Relaxed structures: amorphous Tm0.7Ta0.3O1.8 on GaN

The learned potential PET-MAD made the insulator by melting and quenching. DFT then relaxed each cell, the stacks only partly.

A periodic stack with two interfaces, and hydrogen caps where the channel is cut (Ga120H18N120O74Ta11Tm25), relaxed in r2SCAN:
368
Lattice="9.5674 5.5237 0 -9.5674 5.5237 0 0 0 44.8895" pbc="T T T"
Ga 1.539 2.763 0.044
Ga -3.19 5.497 0.016
Ga 3.167 5.505 0.025
Ga -6.393 5.471 0.132
Ga -0.038 5.526 0.126
Ga -4.769 8.259 0.059
Ga -1.608 8.282 0.064
Ga 1.557 8.267 0.102
N -0.044 1.815 0.636
N 3.168 1.838 0.634
N 4.75 4.581 0.623
N 7.933 4.624 0.58
N 6.324 7.337 0.637
N -4.772 4.581 0.679
N -1.612 4.567 0.663
N 1.58 4.601 0.678
N -3.198 7.347 0.689
N 3.163 7.336 0.663
N -0.036 7.365 0.706
N 1.533 10.108 0.673
Ga -0.011 1.835 2.582
Ga 3.188 1.847 2.596
Ga -4.774 4.596 2.607
Ga -1.601 4.593 2.603
Ga 1.599 4.603 2.613
Ga 4.784 4.605 2.583
Ga 7.966 4.616 2.557
Ga -3.19 7.36 2.614
Ga -0.006 7.368 2.632
Ga 3.193 7.361 2.602
Ga 6.37 7.36 2.573
Ga 1.577 10.127 2.611
N 0 0 3.237
N -4.784 2.762 3.237
N -1.595 2.762 3.237
N 1.595 2.762 3.237
N 4.784 2.762 3.237
N -6.378 5.524 3.237
N -3.189 5.524 3.237
N 0 5.524 3.237
N 3.189 5.524 3.237
N 6.378 5.524 3.237
N -1.595 8.286 3.237
N 1.595 8.286 3.237
Ga 0 0 5.194
Ga -4.784 2.762 5.194
Ga -1.595 2.762 5.194
Ga 1.595 2.762 5.194
Ga 4.784 2.762 5.194
Ga -6.378 5.524 5.194
Ga -3.189 5.524 5.194
Ga 0 5.524 5.194
Ga 3.189 5.524 5.194
Ga 6.378 5.524 5.194
Ga -1.595 8.286 5.194
Ga 1.595 8.286 5.194
N -3.189 1.841 5.835
N 0 1.841 5.835
N 3.189 1.841 5.835
N -7.973 4.603 5.835
N -4.784 4.603 5.835
N -1.595 4.603 5.835
N 1.595 4.603 5.835
N 4.784 4.603 5.835
N 7.973 4.603 5.835
N -3.189 7.365 5.835
N 0 7.365 5.835
N 3.189 7.365 5.835
Ga -3.189 1.841 7.792
Ga 0 1.841 7.792
Ga 3.189 1.841 7.792
Ga -7.973 4.603 7.792
Ga -4.784 4.603 7.792
Ga -1.595 4.603 7.792
Ga 1.595 4.603 7.792
Ga 4.784 4.603 7.792
Ga 7.973 4.603 7.792
Ga -3.189 7.365 7.792
Ga 0 7.365 7.792
Ga 3.189 7.365 7.792
N 0 0 8.432
N -4.784 2.762 8.432
N -1.595 2.762 8.432
N 1.595 2.762 8.432
N 4.784 2.762 8.432
N -6.378 5.524 8.432
N -3.189 5.524 8.432
N 0 5.524 8.432
N 3.189 5.524 8.432
N 6.378 5.524 8.432
N -1.595 8.286 8.432
N 1.595 8.286 8.432
Ga 0 0 10.389
Ga -4.784 2.762 10.389
Ga -1.595 2.762 10.389
Ga 1.595 2.762 10.389
Ga 4.784 2.762 10.389
Ga -6.378 5.524 10.389
Ga -3.189 5.524 10.389
Ga 0 5.524 10.389
Ga 3.189 5.524 10.389
Ga 6.378 5.524 10.389
Ga -1.595 8.286 10.389
Ga 1.595 8.286 10.389
N -3.189 1.841 11.029
N 0 1.841 11.029
N 3.189 1.841 11.029
N -7.973 4.603 11.029
N -4.784 4.603 11.029
N -1.595 4.603 11.029
N 1.595 4.603 11.029
N 4.784 4.603 11.029
N 7.973 4.603 11.029
N -3.189 7.365 11.029
N 0 7.365 11.029
N 3.189 7.365 11.029
H -3.189 1.841 12.049
H 0 1.841 12.049
H 3.189 1.841 12.049
H -7.973 4.603 12.049
H -1.595 4.603 12.049
H 4.784 4.603 12.049
H -3.189 7.365 12.049
H 0 7.365 12.049
H 3.189 7.365 12.049
H -3.189 1.841 16.009
H 0 1.841 16.009
H 3.189 1.841 16.009
H -7.973 4.603 16.009
H -1.595 4.603 16.009
H 4.784 4.603 16.009
H -3.189 7.365 16.009
H 0 7.365 16.009
H 3.189 7.365 16.009
N -3.189 1.841 17.029
N 0 1.841 17.029
N 3.189 1.841 17.029
N -7.973 4.603 17.029
N -4.784 4.603 17.029
N -1.595 4.603 17.029
N 1.595 4.603 17.029
N 4.784 4.603 17.029
N 7.973 4.603 17.029
N -3.189 7.365 17.029
N 0 7.365 17.029
N 3.189 7.365 17.029
Ga 0 0 17.669
Ga -4.784 2.762 17.669
Ga -1.595 2.762 17.669
Ga 1.595 2.762 17.669
Ga 4.784 2.762 17.669
Ga -6.378 5.524 17.669
Ga -3.189 5.524 17.669
Ga 0 5.524 17.669
Ga 3.189 5.524 17.669
Ga 6.378 5.524 17.669
Ga -1.595 8.286 17.669
Ga 1.595 8.286 17.669
N 0 0 19.626
N -4.784 2.762 19.626
N -1.595 2.762 19.626
N 1.595 2.762 19.626
N 4.784 2.762 19.626
N -6.378 5.524 19.626
N -3.189 5.524 19.626
N 0 5.524 19.626
N 3.189 5.524 19.626
N 6.378 5.524 19.626
N -1.595 8.286 19.626
N 1.595 8.286 19.626
Ga -3.189 1.841 20.266
Ga 0 1.841 20.266
Ga 3.189 1.841 20.266
Ga -7.973 4.603 20.266
Ga -4.784 4.603 20.266
Ga -1.595 4.603 20.266
Ga 1.595 4.603 20.266
Ga 4.784 4.603 20.266
Ga 7.973 4.603 20.266
Ga -3.189 7.365 20.266
Ga 0 7.365 20.266
Ga 3.189 7.365 20.266
N -3.189 1.841 22.223
N 0 1.841 22.223
N 3.189 1.841 22.223
N -7.973 4.603 22.223
N -4.784 4.603 22.223
N -1.595 4.603 22.223
N 1.595 4.603 22.223
N 4.784 4.603 22.223
N 7.973 4.603 22.223
N -3.189 7.365 22.223
N 0 7.365 22.223
N 3.189 7.365 22.223
Ga 0 0 22.863
Ga -4.784 2.762 22.863
Ga -1.595 2.762 22.863
Ga 1.595 2.762 22.863
Ga 4.784 2.762 22.863
Ga -6.378 5.524 22.863
Ga -3.189 5.524 22.863
Ga 0 5.524 22.863
Ga 3.189 5.524 22.863
Ga 6.378 5.524 22.863
Ga -1.595 8.286 22.863
Ga 1.595 8.286 22.863
N 0 0 24.82
N -4.784 2.762 24.82
N -1.595 2.762 24.82
N 1.595 2.762 24.82
N 4.784 2.762 24.82
N -6.378 5.524 24.82
N -3.189 5.524 24.82
N 0 5.524 24.82
N 3.189 5.524 24.82
N 6.378 5.524 24.82
N -1.595 8.286 24.82
N 1.595 8.286 24.82
Ga 0.016 1.839 25.43
Ga -7.961 4.605 25.442
Ga 6.368 7.369 25.434
Ga -1.588 10.123 25.432
Ga -4.782 4.608 25.482
Ga -1.591 4.62 25.457
Ga 1.597 4.609 25.462
Ga 4.78 4.602 25.496
Ga -6.37 7.364 25.465
Ga -3.194 7.371 25.474
Ga 0.002 7.357 25.48
Ga 3.192 7.371 25.451
N 0.057 1.844 27.374
N -3.183 1.86 27.375
N -7.934 4.614 27.36
N -4.75 4.625 27.426
N -1.57 4.631 27.412
N 1.628 4.623 27.396
N 0.011 7.335 27.439
N -6.34 7.383 27.391
N -3.189 7.399 27.425
N 3.21 7.403 27.377
N -1.551 10.127 27.361
N 4.805 4.634 27.498
Ga -1.55 2.769 27.867
Ga 1.651 2.778 28.006
Ga -9.504 5.513 27.955
Ga 6.458 5.548 27.961
Ga -1.575 8.295 28.04
Ga 1.612 8.309 28.002
Ga -4.786 2.784 28.052
Ga 4.777 2.759 28.11
Ga -6.363 5.534 28.095
Ga 0.042 5.496 28.109
Ga -3.167 5.568 28.059
Ga 3.166 5.597 28.07
O -1.542 2.603 29.721
O 1.798 2.873 29.836
O 1.595 8.387 29.806
O -0.065 10.971 29.815
O -4.741 2.816 29.91
O 0.196 5.093 29.927
O -3.022 5.627 29.912
O 6.701 5.631 29.857
O -6.444 5.691 29.86
O 3.188 5.853 29.894
O -1.602 8.341 29.869
O 4.794 2.829 30.002
Ta -1.37 0.983 30.79
Tm -3.102 3.711 30.799
Tm 4.841 4.918 30.808
Tm -3.107 7.424 31.141
Tm 0.025 8.965 31.058
Ta 1.002 4.02 31.235
Tm 3.086 7.716 31.188
Tm -6.567 7.113 31.256
O 0.118 2.35 31.767
O -2.626 1.782 31.958
O 2.782 3.912 32.037
O 8.702 5.23 32.289
O -4.757 6.523 32.337
O 1.222 7.578 32.348
O 5.852 3.816 32.441
O -6.457 4.188 32.363
O 4.337 6.337 32.507
O -1.319 7.704 32.514
O 0.176 5.083 32.662
O -3.652 4.147 32.82
Ta -5.233 5 33.425
O -7.389 6.701 33.569
Tm -0.08 1.299 33.746
Ta 0.087 6.732 33.657
Tm -3.653 2.153 33.771
Tm 4.28 4.478 33.758
Tm -1.983 9.368 33.811
O -1.72 2.431 34.521
O -5.21 3.436 34.842
O 1.53 7.404 34.891
O 8.793 5.17 35.043
O -5.279 6.225 35.039
O -1.305 7.695 35.016
O 5.157 6.098 35.094
O 3.009 3.512 35.172
O 5.939 3.705 35.247
O -0.066 5.532 35.23
Ta 2.622 1.754 35.441
O 0.721 1.745 35.766
Tm 3.431 7.249 35.821
Tm -1.323 4.027 35.851
O -3.128 5.082 35.99
O -7.587 4.87 36.183
Tm -3.036 7.196 36.321
Tm 0.253 7.384 36.658
Ta 0.274 10.848 36.667
Tm -5.276 4.774 36.767
Ta 5.796 5.039 36.794
O -6.349 6.95 37.281
O 4.151 5.624 37.415
O 7.102 6.213 37.404
O 3.657 8.392 37.537
O -0.361 9.297 37.505
O -0.682 3.722 37.839
O -1.493 6.856 37.828
O -3.37 8.985 37.783
O 1.335 6.375 38.147
O 0.321 0.834 38.268
O -4.054 5.401 38.446
Tm -1.384 2.022 38.916
Tm 3.313 6.909 39.047
Tm -0.411 5.404 39.08
Tm 2.173 1.82 39.193
Tm -1.806 8.58 39.252
Ta -3.627 4.989 40.154
O -1.994 3.836 40.278
O 0.333 2.159 40.434
O 4.812 6.211 40.401
O -0.236 9.512 40.411
O 3.228 3.051 40.539
O -4.75 3.527 40.493
O -2.024 6.522 40.499
O -7.543 5.743 40.719
O 7.794 6.296 40.657
O 0.858 5.201 40.798
O 2.231 7.537 40.788
O -3.238 8.829 40.825
Ta -0.009 0.142 41.112
O -4.616 6.278 41.107
Tm 4.686 4.464 41.519
Tm 6.106 7.381 41.804
Tm -6.488 3.757 41.873
Tm -0.195 3.604 41.985
Ta -2.975 7.334 42.078
Ta 1.566 6.378 42.159
Tm -6.49 7.186 42.18
O 0.025 0.015 42.95
O 3 5.472 42.964
O 5.941 5.603 42.99
O -4.661 8.165 43.049
O -1.795 2.714 43.054
O 1.47 2.777 43.1
O -3.039 5.703 43.094
O 1.562 8.067 43.149
O -1.711 8.175 43.125
O 4.579 8.303 43.06
O -6.472 5.354 43.232
O 0.101 5.559 43.172
Ga 6.315 5.522 44.775
Ga 9.545 5.519 44.825
Ga -1.661 2.723 44.881
Ga 4.743 8.277 44.873

A periodic stack with two interfaces, and hydrogen caps where the channel is cut (Ga120H18N120O74Ta11Tm25), relaxed in r2SCAN:
368
Lattice="9.5674 5.5237 0 -9.5674 5.5237 0 0 0 45.0614" pbc="T T T"
Ga 3.201 5.548 -0.002
Ga -1.567 8.299 0.008
Ga -1.55 2.79 0.077
Ga -6.322 5.553 0.051
Ga 0.034 5.602 0.094
Ga 1.642 2.771 0.159
N -3.17 1.839 0.586
N -4.748 4.593 0.647
N -1.575 4.647 0.65
N 4.805 4.636 0.632
N 8.005 4.643 0.589
N -7.961 4.669 0.605
N -3.161 7.374 0.634
N 3.221 7.415 0.574
N 0.022 1.871 0.715
N 1.61 4.638 0.685
N -6.29 7.376 0.691
N 0.03 7.448 0.683
Ga -0.001 1.839 2.629
Ga -7.976 4.612 2.571
Ga -4.776 4.595 2.585
Ga -1.595 4.611 2.599
Ga 1.598 4.612 2.617
Ga 4.787 4.608 2.582
Ga 7.977 4.613 2.563
Ga -6.357 7.363 2.619
Ga -3.188 7.364 2.585
Ga 0.004 7.384 2.61
Ga 3.197 7.377 2.551
Ga 6.372 7.362 2.562
N 0 0 3.237
N -4.784 2.762 3.237
N -1.595 2.762 3.237
N 1.595 2.762 3.237
N 4.784 2.762 3.237
N -6.378 5.524 3.237
N -3.189 5.524 3.237
N 0 5.524 3.237
N 3.189 5.524 3.237
N 6.378 5.524 3.237
N -1.595 8.286 3.237
N 1.595 8.286 3.237
Ga 0 0 5.194
Ga -4.784 2.762 5.194
Ga -1.595 2.762 5.194
Ga 1.595 2.762 5.194
Ga 4.784 2.762 5.194
Ga -6.378 5.524 5.194
Ga -3.189 5.524 5.194
Ga 0 5.524 5.194
Ga 3.189 5.524 5.194
Ga 6.378 5.524 5.194
Ga -1.595 8.286 5.194
Ga 1.595 8.286 5.194
N -3.189 1.841 5.835
N 0 1.841 5.835
N 3.189 1.841 5.835
N -7.973 4.603 5.835
N -4.784 4.603 5.835
N -1.595 4.603 5.835
N 1.595 4.603 5.835
N 4.784 4.603 5.835
N 7.973 4.603 5.835
N -3.189 7.365 5.835
N 0 7.365 5.835
N 3.189 7.365 5.835
Ga -3.189 1.841 7.792
Ga 0 1.841 7.792
Ga 3.189 1.841 7.792
Ga -7.973 4.603 7.792
Ga -4.784 4.603 7.792
Ga -1.595 4.603 7.792
Ga 1.595 4.603 7.792
Ga 4.784 4.603 7.792
Ga 7.973 4.603 7.792
Ga -3.189 7.365 7.792
Ga 0 7.365 7.792
Ga 3.189 7.365 7.792
N 0 0 8.432
N -4.784 2.762 8.432
N -1.595 2.762 8.432
N 1.595 2.762 8.432
N 4.784 2.762 8.432
N -6.378 5.524 8.432
N -3.189 5.524 8.432
N 0 5.524 8.432
N 3.189 5.524 8.432
N 6.378 5.524 8.432
N -1.595 8.286 8.432
N 1.595 8.286 8.432
Ga 0 0 10.389
Ga -4.784 2.762 10.389
Ga -1.595 2.762 10.389
Ga 1.595 2.762 10.389
Ga 4.784 2.762 10.389
Ga -6.378 5.524 10.389
Ga -3.189 5.524 10.389
Ga 0 5.524 10.389
Ga 3.189 5.524 10.389
Ga 6.378 5.524 10.389
Ga -1.595 8.286 10.389
Ga 1.595 8.286 10.389
N -3.189 1.841 11.029
N 0 1.841 11.029
N 3.189 1.841 11.029
N -7.973 4.603 11.029
N -4.784 4.603 11.029
N -1.595 4.603 11.029
N 1.595 4.603 11.029
N 4.784 4.603 11.029
N 7.973 4.603 11.029
N -3.189 7.365 11.029
N 0 7.365 11.029
N 3.189 7.365 11.029
H -3.189 1.841 12.049
H 0 1.841 12.049
H 3.189 1.841 12.049
H -7.973 4.603 12.049
H -1.595 4.603 12.049
H 4.784 4.603 12.049
H -3.189 7.365 12.049
H 0 7.365 12.049
H 3.189 7.365 12.049
H -3.189 1.841 16.009
H 0 1.841 16.009
H 3.189 1.841 16.009
H -7.973 4.603 16.009
H -1.595 4.603 16.009
H 4.784 4.603 16.009
H -3.189 7.365 16.009
H 0 7.365 16.009
H 3.189 7.365 16.009
N -3.189 1.841 17.029
N 0 1.841 17.029
N 3.189 1.841 17.029
N -7.973 4.603 17.029
N -4.784 4.603 17.029
N -1.595 4.603 17.029
N 1.595 4.603 17.029
N 4.784 4.603 17.029
N 7.973 4.603 17.029
N -3.189 7.365 17.029
N 0 7.365 17.029
N 3.189 7.365 17.029
Ga 0 0 17.669
Ga -4.784 2.762 17.669
Ga -1.595 2.762 17.669
Ga 1.595 2.762 17.669
Ga 4.784 2.762 17.669
Ga -6.378 5.524 17.669
Ga -3.189 5.524 17.669
Ga 0 5.524 17.669
Ga 3.189 5.524 17.669
Ga 6.378 5.524 17.669
Ga -1.595 8.286 17.669
Ga 1.595 8.286 17.669
N 0 0 19.626
N -4.784 2.762 19.626
N -1.595 2.762 19.626
N 1.595 2.762 19.626
N 4.784 2.762 19.626
N -6.378 5.524 19.626
N -3.189 5.524 19.626
N 0 5.524 19.626
N 3.189 5.524 19.626
N 6.378 5.524 19.626
N -1.595 8.286 19.626
N 1.595 8.286 19.626
Ga -3.189 1.841 20.266
Ga 0 1.841 20.266
Ga 3.189 1.841 20.266
Ga -7.973 4.603 20.266
Ga -4.784 4.603 20.266
Ga -1.595 4.603 20.266
Ga 1.595 4.603 20.266
Ga 4.784 4.603 20.266
Ga 7.973 4.603 20.266
Ga -3.189 7.365 20.266
Ga 0 7.365 20.266
Ga 3.189 7.365 20.266
N -3.189 1.841 22.223
N 0 1.841 22.223
N 3.189 1.841 22.223
N -7.973 4.603 22.223
N -4.784 4.603 22.223
N -1.595 4.603 22.223
N 1.595 4.603 22.223
N 4.784 4.603 22.223
N 7.973 4.603 22.223
N -3.189 7.365 22.223
N 0 7.365 22.223
N 3.189 7.365 22.223
Ga 0 0 22.863
Ga -4.784 2.762 22.863
Ga -1.595 2.762 22.863
Ga 1.595 2.762 22.863
Ga 4.784 2.762 22.863
Ga -6.378 5.524 22.863
Ga -3.189 5.524 22.863
Ga 0 5.524 22.863
Ga 3.189 5.524 22.863
Ga 6.378 5.524 22.863
Ga -1.595 8.286 22.863
Ga 1.595 8.286 22.863
N 0 0 24.82
N -4.784 2.762 24.82
N -1.595 2.762 24.82
N 1.595 2.762 24.82
N 4.784 2.762 24.82
N -6.378 5.524 24.82
N -3.189 5.524 24.82
N 0 5.524 24.82
N 3.189 5.524 24.82
N 6.378 5.524 24.82
N -1.595 8.286 24.82
N 1.595 8.286 24.82
Ga -0.001 7.36 25.445
Ga 1.587 10.116 25.438
Ga -0.003 1.843 25.46
Ga 3.187 1.85 25.467
Ga -4.789 4.602 25.474
Ga -1.604 4.601 25.48
Ga 1.589 4.596 25.482
Ga 4.789 4.597 25.46
Ga 7.97 4.601 25.456
Ga -3.196 7.361 25.458
Ga 3.188 7.36 25.47
Ga 6.375 7.361 25.496
N -0.028 1.82 27.396
N 3.164 1.849 27.426
N -4.852 4.59 27.447
N -1.655 4.579 27.434
N 4.798 4.558 27.4
N -3.224 7.334 27.393
N -0.029 7.321 27.359
N 3.181 7.306 27.413
N -1.61 10.1 27.407
N 1.552 10.078 27.362
N 1.564 4.555 27.459
N 6.347 7.333 27.488
Ga -6.482 5.524 27.974
Ga -0.039 5.513 28.042
Ga 3.195 5.452 28.021
Ga -1.607 8.238 27.988
Ga -0.012 11.019 27.993
Ga -1.599 2.74 28.093
Ga 1.553 2.706 28.102
Ga -3.251 5.516 28.078
Ga 6.373 5.459 28.069
Ga -4.787 8.248 28.073
Ga 1.552 8.235 28.055
Ga 4.72 8.264 28.074
O -6.769 5.621 29.827
O 1.554 8.033 29.812
O -1.636 8.156 29.804
O 0.034 10.982 29.846
O -1.575 2.661 29.942
O 4.789 2.851 29.925
O 3.387 5.229 29.86
O -0.203 5.413 29.874
O -3.479 5.651 29.929
O 1.33 2.43 29.953
O -4.857 2.861 29.963
O 6.434 5.351 29.986
Tm -5.144 4.767 30.907
Tm 6.319 7.278 30.943
Tm -1.726 6.371 30.995
Ta 4.679 4.296 31.108
Ta -8.228 6.295 31.066
Tm 2.524 6.822 31.114
Tm -0.13 3.739 31.175
Tm -1.395 9.715 31.16
O 4.61 6.243 31.903
O -1.955 4.499 32.196
O 6.276 4.046 32.344
O -6.825 5.608 32.324
O 0.057 10.901 32.271
O 0.945 2.261 32.443
O 1.158 5.648 32.408
O 3.563 3.822 32.489
O 2.115 8.459 32.515
O -1.154 7.83 32.568
O -2.31 1.539 32.948
O -4.902 3.813 32.879
Tm 0.702 7.387 33.743
Tm -2.985 3.387 33.812
Ta -6.637 4.213 33.75
Tm -0.287 1.214 33.883
Tm 5.234 5.573 33.895
Tm 1.895 4.141 33.951
Tm -2.476 8.11 34.281
O -0.436 3.37 34.591
O -8.373 5.295 34.825
O -5.561 5.266 35.015
O 3.417 5.335 35.008
O 2.333 8.406 35.006
O 5.392 7.345 35.059
O 5.859 3.957 35.215
O 0.648 5.742 35.153
O -0.589 8.632 35.178
O -2.241 6.154 35.259
O 2.443 2.751 35.501
Ta -0.896 4.848 35.778
O -2.601 3.707 35.945
O 8.411 5.927 35.956
Tm -6.963 6.367 36.217
Ta -0.059 9.997 36.385
Tm 4.123 3.757 36.528
Tm 3.38 7.103 36.451
Tm -4.157 5.056 36.707
Tm 6.693 7.098 36.775
O -5.218 6.927 37.341
O -5.413 3.57 37.446
O -8.14 5.01 37.449
O -0.496 4.786 37.587
O 5.006 6.229 37.654
O 2.879 4.926 37.921
O 1.868 7.515 37.97
O -0.918 9.23 37.981
O -1.96 2.542 38.339
O 5.295 3.765 38.363
O -3.104 5.441 38.561
Tm 1.105 5.757 38.897
Tm 2.577 9.246 38.888
Ta -2.026 4.07 39.336
Ta 4.412 5.223 39.318
Tm -4.098 7.358 39.313
Ta -0.764 8.945 39.887
O -0.707 5.083 40.143
O 0.792 9.97 40.101
O 5.364 6.485 40.282
O 2.716 5.461 40.429
O 0.369 7.445 40.352
O -2.384 7.91 40.545
O 4.856 3.779 40.777
O -1.122 2.446 40.864
O -6.16 3.88 40.935
O -3.192 3.928 40.901
O -4.819 6.252 40.944
O 7.836 4.712 40.974
O 1.7 1.356 41.078
O 0.859 4.002 41.804
Tm 6.562 7.247 41.843
Ta -4.759 4.737 42.001
Ta 0.381 2.156 42.062
Tm 3.075 3.689 42.088
Tm -7.91 4.801 42.052
Tm 1.547 6.589 42.125
Ta -3.062 9.189 42.088
Tm -1.317 4.738 42.241
O -4.454 2.884 43.076
O 6.4 5.403 43.089
O 0.134 0.41 43.159
O 4.946 3.03 43.208
O -3.221 5.383 43.194
O 3.021 5.473 43.239
O -1.864 8.4 43.242
O 1.544 8.448 43.176
O -1.367 2.827 43.303
O -6.124 5.308 43.263
O -0.063 5.965 43.359
O 1.863 2.487 43.461
Ga -4.736 2.789 44.927
Ga 0.016 0.092 45.012
Ga 6.392 5.519 45.001
Ga 1.608 8.349 45.023
Ga 4.832 2.791 45.054
Ga -3.182 5.539 45.054
